Relaxed crystal structures

InGaF4 (P4/mbm), relaxed in r2SCAN+rVV10:
{"group": "P4/mbm", "cell": {"a": 5.214, "c": 6.335}, "sites": [["In", "2c", 0, 0.5, 0.5], ["Ga", "2a", 0, 0, 0], ["F", "4e", 0, 0, 0.2912], ["F", "4g", 0.3166, 0.8166, 0]]}

InAlF4 (P-421m), relaxed in r2SCAN+rVV10:
{"group": "P-42_1m", "cell": {"a": 5.043, "c": 6.332}, "sites": [["In", "2c", 0, 0.5, 0.4852], ["Al", "2a", 0, 0, 0], ["F", "4d", 0, 0, 0.28], ["F", "4e", 0.3015, 0.8015, -0.0005]]}

InBF4 (I41/amd), relaxed in r2SCAN+rVV10:
{"group": "I4_1/amd", "origin": 2, "cell": {"a": 7.423, "c": 7.023}, "sites": [["In", "4a", 0, 0.75, 0.125], ["B", "4b", 0, 0.25, 0.375], ["F", "16h", 0, 0.0965, 0.2585]]}

InAlF4 (P4/mbm), relaxed in r2SCAN:
{"group": "P4/mbm", "cell": {"a": 5.072, "c": 6.381}, "sites": [["In", "2c", 0, 0.5, 0.5], ["Al", "2a", 0, 0, 0], ["F", "4e", 0, 0, 0.2783], ["F", "4g", 0.2969, 0.7969, 0]]}

GaAlF4 (P4/mbm), relaxed in r2SCAN+rVV10:
{"group": "P4/mbm", "cell": {"a": 4.973, "c": 6.168}, "sites": [["Ga", "2c", 0, 0.5, 0.5], ["Al", "2a", 0, 0, 0], ["F", "4e", 0, 0, 0.2882], ["F", "4g", 0.309, 0.809, 0]]}

CaSnF4 (P4/nmm), relaxed in r2SCAN+rVV10:
{"group": "P4/nmm", "origin": 2, "cell": {"a": 4.188, "c": 9.824}, "sites": [["Ca", "2c", 0.25, 0.25, 0.1037], ["Sn", "2c", 0.25, 0.25, 0.6347], ["F", "2a", 0.75, 0.25, 0], ["F", "2c", 0.25, 0.25, 0.8455], ["F", "4f", 0.75, 0.25, 0.2907]]}
